Relaxed crystal structures

B4PS3 (P2/m), relaxed in HSE06:
{"group": "P2/m", "cell": {"a": 8.254, "b": 3.081, "c": 8.395, "beta": 97.1}, "sites": [["B", "2m", 0.9093, 0, 0.0427], ["B", "2n", 0.1257, 0.5, 0.2576], ["B", "2n", 0.4468, 0.5, 0.0836], ["B", "2m", 0.4245, 0, 0.4176], ["P", "2n", 0.2073, 0.5, 0.0462], ["S", "2m", 0.9826, 0, 0.2691], ["S", "2n", 0.2867, 0.5, 0.4392], ["S", "2m", 0.5199, 0, 0.216]]}

NaB3P (P-3m1), relaxed in HSE06:
{"group": "P-3m1", "cell": {"a": 4.769, "c": 6.767}, "sites": [["B", "6i", 0.1204, 0.2408, 0.1055], ["P", "2d", "1/3", "2/3", 0.2305], ["Na", "2d", "2/3", "1/3", 0.3321]]}

Pt3P4S4 (R3), relaxed in HSE06:
{"group": "R3", "cell": {"a": 8.01, "c": 9.948}, "sites": [["Pt", "9b", 0.1568, 0.3266, 0.3333], ["P", "3a", 0, 0, 0.3886], ["S", "3a", 0, 0, 0.6058], ["P", "9b", 0.229, 0.9753, 0.8717], ["S", "9b", 0.7695, 0.0256, 0.1267]]}
